Relaxed structures from a DFT study of MoO2Cl2 adsorbed on Ge(100)-(2×1), with one OH and one H on each dimer, and every OH on the same side of the row

They can include metastable forms and reference structures, such as a clean host or a free molecule. Learned potentials proposed many of the starting structures, and made any amorphous part.

A slab (Cl2Ge56H24MoO6), relaxed in r2SCAN+rVV10 with the first 32 atoms held:
89
Lattice="11.3135 0 0 0 11.3135 0 0 0 32" pbc="T T F"
H 3.679 0.85 5.012
H 9.329 0.845 5
H 4.81 1.982 5.005
H 10.466 1.981 5.005
H 0.845 3.673 5
H 6.507 3.678 5.011
H 1.98 4.81 5.005
H 7.639 4.811 5.005
H 3.673 6.502 5
H 9.335 6.507 5.012
H 4.809 7.638 5.005
H 10.467 7.639 5.005
H 0.85 9.335 5.012
H 6.502 9.33 5
H 1.982 10.467 5.005
H 7.637 10.466 5.005
Ge 2.828 0 5.94
Ge 8.485 0 5.94
Ge 0 2.828 5.94
Ge 5.657 2.828 5.94
Ge 2.828 5.657 5.94
Ge 8.485 5.657 5.94
Ge 0 8.485 5.94
Ge 5.657 8.485 5.94
Ge 1.414 1.414 7.354
Ge 7.071 1.414 7.354
Ge 4.243 4.243 7.354
Ge 9.899 4.243 7.354
Ge 1.414 7.071 7.354
Ge 7.071 7.071 7.354
Ge 4.243 9.899 7.354
Ge 9.899 9.899 7.354
Ge 11.289 0.02 8.762
Ge 8.496 2.804 8.758
Ge 2.808 2.852 8.761
Ge 0.023 5.649 8.762
Ge 5.633 5.677 8.763
Ge 2.842 8.454 8.756
Ge 8.468 8.506 8.764
Ge 5.69 11.296 8.756
Ge 4.268 1.431 10.082
Ge 7.064 4.237 10.094
Ge 9.915 7.091 10.105
Ge 1.398 9.877 10.085
Ge 9.884 1.41 10.248
Ge 1.42 4.257 10.248
Ge 4.224 7.058 10.252
Ge 7.079 9.904 10.253
Ge 8.518 5.63 11.431
Ge 2.878 11.266 11.389
Ge 5.644 2.85 11.497
Ge 11.304 8.506 11.519
Ge 8.483 0.004 11.735
Ge 11.298 2.845 11.673
Ge 2.812 5.661 11.742
Ge 5.652 8.476 11.677
Ge 1.494 1.306 12.847
Ge 7.152 6.981 12.918
Ge 6.993 1.499 13.026
Ge 9.832 4.312 13.027
Ge 4.176 9.948 12.998
Ge 4.3 4.2 13.087
Ge 1.321 7.139 13.057
Ge 9.949 9.85 13.103
Ge 3.341 2.207 14.146
Ge 0.619 10.821 14.224
Ge 5.149 0.481 14.273
Ge 7.976 3.343 14.294
Ge 6.245 5.167 14.265
Ge 10.765 6.18 14.305
Ge 8.96 7.924 14.263
Ge 2.335 8.987 14.291
O 2.458 5.084 15.245
H 5.456 0.145 15.737
H 8.354 2.982 15.738
H 2.714 8.668 15.744
O 0.534 0.403 15.807
H 11.071 5.818 15.764
O 2.616 2.493 15.851
O 6.051 5.937 15.873
O 8.398 8.354 15.907
H 1.863 1.888 16.019
H 7.713 7.732 16.192
H 5.571 5.364 16.491
H 0.196 11.201 16.548
Mo 2.554 4.454 16.82
O 4.186 4.191 17.196
Cl 0.795 3.333 17.851
Cl 2.122 6.34 18.028

A slab (Cl2Ge56H24MoO6), relaxed in r2SCAN+rVV10 with the first 32 atoms held:
89
Lattice="11.3135 0 0 0 11.3135 0 0 0 32" pbc="T T F"
H 3.679 0.85 5.012
H 9.329 0.845 5
H 4.81 1.982 5.005
H 10.466 1.981 5.005
H 0.845 3.673 5
H 6.507 3.678 5.011
H 1.98 4.81 5.005
H 7.639 4.811 5.005
H 3.673 6.502 5
H 9.335 6.507 5.012
H 4.809 7.638 5.005
H 10.467 7.639 5.005
H 0.85 9.335 5.012
H 6.502 9.33 5
H 1.982 10.467 5.005
H 7.637 10.466 5.005
Ge 2.828 0 5.94
Ge 8.485 0 5.94
Ge 0 2.828 5.94
Ge 5.657 2.828 5.94
Ge 2.828 5.657 5.94
Ge 8.485 5.657 5.94
Ge 0 8.485 5.94
Ge 5.657 8.485 5.94
Ge 1.414 1.414 7.354
Ge 7.071 1.414 7.354
Ge 4.243 4.243 7.354
Ge 9.899 4.243 7.354
Ge 1.414 7.071 7.354
Ge 7.071 7.071 7.354
Ge 4.243 9.899 7.354
Ge 9.899 9.899 7.354
Ge 11.29 0.017 8.764
Ge 8.499 2.794 8.755
Ge 2.81 2.852 8.763
Ge 0.031 5.646 8.758
Ge 5.632 5.678 8.762
Ge 2.835 8.46 8.759
Ge 8.465 8.51 8.763
Ge 5.684 11.304 8.759
Ge 4.261 1.432 10.096
Ge 7.055 4.219 10.08
Ge 9.926 7.094 10.09
Ge 1.401 9.889 10.101
Ge 4.225 7.066 10.248
Ge 9.883 1.398 10.253
Ge 1.42 4.253 10.25
Ge 7.078 9.914 10.251
Ge 8.539 5.603 11.383
Ge 2.872 11.28 11.419
Ge 5.646 2.849 11.512
Ge 11.288 8.519 11.524
Ge 11.31 2.822 11.669
Ge 2.82 5.667 11.737
Ge 5.641 8.501 11.669
Ge 8.473 0.003 11.752
Ge 7.155 6.96 12.832
Ge 1.509 1.329 12.889
Ge 9.836 4.291 12.998
Ge 1.333 7.161 13.042
Ge 4.18 9.968 13.027
Ge 6.979 1.489 13.051
Ge 4.287 4.189 13.094
Ge 9.948 9.865 13.136
Ge 6.265 5.166 14.204
Ge 8.987 7.84 14.166
Ge 5.12 0.519 14.303
Ge 3.306 2.259 14.256
Ge 7.987 3.336 14.288
Ge 10.807 6.129 14.281
Ge 2.323 9.01 14.302
Ge 0.612 10.851 14.264
H 8.359 3.019 15.743
H 11.109 5.776 15.742
H 2.702 8.66 15.749
H 5.451 0.149 15.752
O 0.51 0.407 15.84
O 6.136 6.074 15.782
O 8.173 8.06 15.835
O 8.302 10.973 15.79
O 2.716 2.663 15.894
H 7.386 7.479 15.93
H 2.011 2.041 16.133
H 5.794 5.563 16.523
H 0.221 11.132 16.552
Cl 10.588 8.994 17.002
Mo 8.406 9.876 17.068
Cl 6.278 9.212 17.65
O 8.699 10.805 18.439

A slab (Cl2Ge56H24MoO6), relaxed in r2SCAN+rVV10 with the first 32 atoms held:
89
Lattice="11.3135 0 0 0 11.3135 0 0 0 32" pbc="T T F"
H 3.679 0.85 5.012
H 9.329 0.845 5
H 4.81 1.982 5.005
H 10.466 1.981 5.005
H 0.845 3.673 5
H 6.507 3.678 5.011
H 1.98 4.81 5.005
H 7.639 4.811 5.005
H 3.673 6.502 5
H 9.335 6.507 5.012
H 4.809 7.638 5.005
H 10.467 7.639 5.005
H 0.85 9.335 5.012
H 6.502 9.33 5
H 1.982 10.467 5.005
H 7.637 10.466 5.005
Ge 2.828 0 5.94
Ge 8.485 0 5.94
Ge 0 2.828 5.94
Ge 5.657 2.828 5.94
Ge 2.828 5.657 5.94
Ge 8.485 5.657 5.94
Ge 0 8.485 5.94
Ge 5.657 8.485 5.94
Ge 1.414 1.414 7.354
Ge 7.071 1.414 7.354
Ge 4.243 4.243 7.354
Ge 9.899 4.243 7.354
Ge 1.414 7.071 7.354
Ge 7.071 7.071 7.354
Ge 4.243 9.899 7.354
Ge 9.899 9.899 7.354
Ge 11.289 0.02 8.762
Ge 8.494 2.803 8.758
Ge 2.808 2.853 8.763
Ge 0.026 5.649 8.761
Ge 5.632 5.675 8.764
Ge 2.842 8.451 8.755
Ge 8.467 8.508 8.764
Ge 5.689 11.3 8.757
Ge 4.269 1.435 10.086
Ge 7.062 4.234 10.096
Ge 9.917 7.091 10.101
Ge 1.397 9.874 10.082
Ge 9.883 1.41 10.247
Ge 1.421 4.259 10.251
Ge 4.223 7.055 10.253
Ge 7.077 9.909 10.252
Ge 8.525 5.626 11.421
Ge 2.883 11.259 11.383
Ge 5.638 2.859 11.511
Ge 11.303 8.507 11.519
Ge 8.479 0.008 11.737
Ge 11.296 2.848 11.669
Ge 5.651 8.477 11.671
Ge 2.812 5.663 11.752
Ge 1.495 1.303 12.829
Ge 7.161 6.985 12.896
Ge 6.991 1.504 13.035
Ge 9.833 4.314 13.027
Ge 4.177 9.945 12.999
Ge 4.299 4.207 13.114
Ge 1.317 7.144 13.062
Ge 9.943 9.849 13.102
Ge 3.343 2.185 14.139
Ge 0.611 10.831 14.214
Ge 5.154 0.471 14.277
Ge 7.978 3.349 14.3
Ge 6.264 5.186 14.264
Ge 10.769 6.175 14.312
Ge 8.959 7.917 14.26
Ge 2.33 8.994 14.295
O 2.45 5.167 15.523
H 5.45 0.129 15.74
H 8.358 2.995 15.745
H 2.707 8.674 15.748
O 0.492 0.446 15.784
O 2.552 2.435 15.821
H 11.079 5.802 15.766
O 6.126 6.037 15.844
H 1.743 1.89 15.938
O 8.368 8.329 15.897
H 7.663 7.71 16.142
H 0.154 11.253 16.53
H 5.85 5.438 16.553
Mo 2.737 4.269 16.93
Cl 4.916 3.305 17.081
O 1.27 3.808 17.618
Cl 3.404 5.897 18.389

A slab (Cl2Ge56H24MoO6), relaxed in r2SCAN+rVV10 with the first 32 atoms held:
89
Lattice="11.3135 0 0 0 11.3135 0 0 0 32" pbc="T T F"
H 3.679 0.85 5.012
H 9.329 0.845 5
H 4.81 1.982 5.005
H 10.466 1.981 5.005
H 0.845 3.673 5
H 6.507 3.678 5.011
H 1.98 4.81 5.005
H 7.639 4.811 5.005
H 3.673 6.502 5
H 9.335 6.507 5.012
H 4.809 7.638 5.005
H 10.467 7.639 5.005
H 0.85 9.335 5.012
H 6.502 9.33 5
H 1.982 10.467 5.005
H 7.637 10.466 5.005
Ge 2.828 0 5.94
Ge 8.485 0 5.94
Ge 0 2.828 5.94
Ge 5.657 2.828 5.94
Ge 2.828 5.657 5.94
Ge 8.485 5.657 5.94
Ge 0 8.485 5.94
Ge 5.657 8.485 5.94
Ge 1.414 1.414 7.354
Ge 7.071 1.414 7.354
Ge 4.243 4.243 7.354
Ge 9.899 4.243 7.354
Ge 1.414 7.071 7.354
Ge 7.071 7.071 7.354
Ge 4.243 9.899 7.354
Ge 9.899 9.899 7.354
Ge 11.29 0.023 8.757
Ge 2.813 2.85 8.762
Ge 8.5 2.804 8.761
Ge 0.028 5.639 8.761
Ge 5.633 5.672 8.759
Ge 2.842 8.459 8.758
Ge 8.466 8.508 8.758
Ge 5.679 11.303 8.764
Ge 4.249 1.427 10.108
Ge 7.058 4.231 10.095
Ge 9.91 7.081 10.086
Ge 1.401 9.891 10.084
Ge 9.902 1.418 10.248
Ge 4.226 7.051 10.243
Ge 7.075 9.907 10.246
Ge 1.429 4.247 10.253
Ge 8.509 5.635 11.421
Ge 2.84 11.287 11.435
Ge 5.649 2.841 11.514
Ge 11.305 8.495 11.479
Ge 8.495 0.007 11.71
Ge 0.009 2.841 11.695
Ge 2.822 5.654 11.745
Ge 5.641 8.475 11.658
Ge 7.146 6.998 12.911
Ge 1.476 1.308 12.964
Ge 7.019 1.486 13.03
Ge 9.849 4.33 13
Ge 1.324 7.153 13.032
Ge 9.961 9.842 13.041
Ge 4.165 9.935 12.982
Ge 4.309 4.186 13.119
Ge 3.413 2.149 14.201
Ge 6.295 5.139 14.239
Ge 8.959 7.956 14.225
Ge 5.208 0.412 14.263
Ge 8.03 3.331 14.276
Ge 10.752 6.214 14.269
Ge 2.32 8.997 14.288
Ge 0.542 10.78 14.275
H 5.504 0.021 15.71
H 8.423 3.016 15.723
H 11.059 5.898 15.729
H 2.716 8.63 15.725
O 6.1 5.814 15.943
O 8.393 8.388 15.864
O 0.026 11.288 15.906
O 2.88 2.262 15.957
H 7.702 7.774 16.149
H 0.667 0.569 16.313
H 6.442 5.13 16.541
H 4.62 5.573 16.745
Cl 5.556 2.896 16.789
Cl 1.058 4.241 17.186
Mo 3.241 3.487 17.283
O 3.907 5.21 17.34
O 3.212 2.782 18.79
